Relaxed structures: Fm-3m Pt(110) on R-3m NaErS2(0001)

5 cells of Pt(110) on 4 of NaErS2(0001), with [001] along [11-20]; the film is strained by −0.5% and −2.5% in the plane and +2.6% along its normal. The learned potential PET-MAD placed the film on the substrate, for up to three pairs of terminations. DFT then relaxed up to 6 Å on each side of the interface, with the rest of the substrate held and the rest of the film rigid, and the same atoms of each slab alone.

The interface (Er12Na12Pt45S24), relaxed in r2SCAN+rVV10:
93
Lattice="-1.957 3.3896 0 -11.7419 -6.7792 0 0 0 44.8" pbc="T T F"
Na -9.812 -3.405 6.68
Na -3.941 -0.016 6.68
S -7.836 -4.524 8.044
S -1.965 -1.135 8.044
S -11.739 -4.516 8.098
S -5.868 -1.126 8.098
Er -9.806 -5.661 9.632
Er -7.812 -2.252 9.577
Er -3.935 -2.272 9.632
Er -1.941 1.137 9.577
S -9.767 -3.377 11.132
S -5.891 -3.4 11.135
S -3.896 0.012 11.132
S -0.02 -0.011 11.135
Na -11.742 -4.519 12.915
Na -7.828 -4.52 12.915
Na -5.871 -1.13 12.915
Na -1.957 -1.13 12.915
S -9.785 -5.649 14.691
S -7.828 -2.26 14.691
S -3.914 -2.26 14.691
S -1.957 1.13 14.691
Er -9.785 -3.39 16.188
Er -5.871 -3.39 16.188
Er -3.914 0 16.188
Er 0 0 16.188
S -11.742 -4.519 17.685
S -7.828 -4.52 17.685
S -5.871 -1.13 17.685
S -1.957 -1.13 17.685
Na -9.785 -5.649 19.46
Na -7.828 -2.26 19.46
Na -3.914 -2.26 19.46
Na -1.957 1.13 19.46
S -7.828 -0.001 21.121
S -13.678 -3.379 21.322
S -9.854 -3.43 21.26
S -3.894 0.011 21.272
Er -5.901 -1.149 22.627
Er -9.743 -1.107 22.662
Er -11.769 -4.537 22.849
Er -3.882 2.277 22.791
S -7.763 -2.223 24.028
S -1.957 1.129 24.234
S -6.089 1.002 24.288
S -11.732 -2.256 24.407
Na -9.509 -3.234 25.439
Na -3.983 -0.043 25.436
Pt -6.658 0.672 26.751
Pt -11.494 -2.12 26.897
Pt -9.042 -0.705 26.983
Pt -2.059 3.327 27.034
Pt -4.34 2.01 27.198
Pt -9.253 -3.086 28.25
Pt -6.899 -1.727 28.153
Pt -11.645 -4.467 28.254
Pt -4.591 -0.395 28.284
Pt -2.218 0.976 28.379
Pt -11.425 -2.081 29.629
Pt -6.758 0.614 29.604
Pt -9.082 -0.728 29.741
Pt -2.032 3.342 29.787
Pt -4.404 1.973 29.858
Pt -11.606 -4.445 31.129
Pt -9.286 -3.105 31.13
Pt -6.94 -1.751 31.102
Pt -4.623 -0.413 31.145
Pt -2.231 0.968 31.191
Pt -11.435 -2.086 32.562
Pt -9.086 -0.73 32.562
Pt -6.738 0.626 32.562
Pt -4.389 1.982 32.562
Pt -2.041 3.337 32.562
Pt -11.63 -4.458 33.965
Pt -9.282 -3.102 33.965
Pt -6.934 -1.746 33.965
Pt -4.585 -0.39 33.965
Pt -2.237 0.966 33.965
Pt -11.434 -2.084 35.392
Pt -9.085 -0.729 35.392
Pt -6.737 0.627 35.392
Pt -4.389 1.983 35.392
Pt -2.04 3.339 35.392
Pt -11.629 -4.46 36.898
Pt -9.28 -3.104 36.898
Pt -6.932 -1.748 36.898
Pt -4.583 -0.392 36.898
Pt -2.235 0.964 36.898
Pt -11.432 -2.087 38.133
Pt -9.084 -0.731 38.133
Pt -6.735 0.624 38.133
Pt -4.387 1.98 38.133
Pt -2.039 3.336 38.133

The strained slab of Fm-3m Pt(110) alone (Pt45), relaxed in r2SCAN+rVV10:
45
Lattice="-1.957 3.3896 0 -11.7419 -6.7792 0 0 0 25.6" pbc="T T F"
Pt -11.439 -2.094 7.266
Pt -9.091 -0.738 7.266
Pt -6.743 0.617 7.266
Pt -4.394 1.973 7.266
Pt -2.046 3.329 7.266
Pt -11.636 -4.467 8.497
Pt -9.287 -3.111 8.497
Pt -6.939 -1.755 8.497
Pt -4.59 -0.399 8.497
Pt -2.242 0.957 8.497
Pt -11.441 -2.094 9.992
Pt -9.092 -0.738 9.992
Pt -6.744 0.618 9.992
Pt -4.395 1.974 9.992
Pt -2.047 3.329 9.992
Pt -11.637 -4.466 11.388
Pt -9.288 -3.111 11.388
Pt -6.94 -1.755 11.388
Pt -4.591 -0.399 11.388
Pt -2.243 0.957 11.388
Pt -11.441 -2.093 12.806
Pt -9.092 -0.737 12.806
Pt -6.744 0.618 12.806
Pt -4.396 1.974 12.806
Pt -2.047 3.33 12.806
Pt -11.636 -4.465 14.21
Pt -9.288 -3.109 14.21
Pt -6.94 -1.754 14.21
Pt -4.591 -0.398 14.21
Pt -2.243 0.958 14.21
Pt -11.44 -2.092 15.636
Pt -9.091 -0.736 15.636
Pt -6.743 0.62 15.636
Pt -4.395 1.976 15.636
Pt -2.046 3.331 15.636
Pt -11.635 -4.467 17.142
Pt -9.286 -3.111 17.142
Pt -6.938 -1.755 17.142
Pt -4.59 -0.4 17.142
Pt -2.241 0.956 17.142
Pt -11.438 -2.095 18.377
Pt -9.09 -0.739 18.377
Pt -6.741 0.617 18.377
Pt -4.393 1.973 18.377
Pt -2.045 3.329 18.377
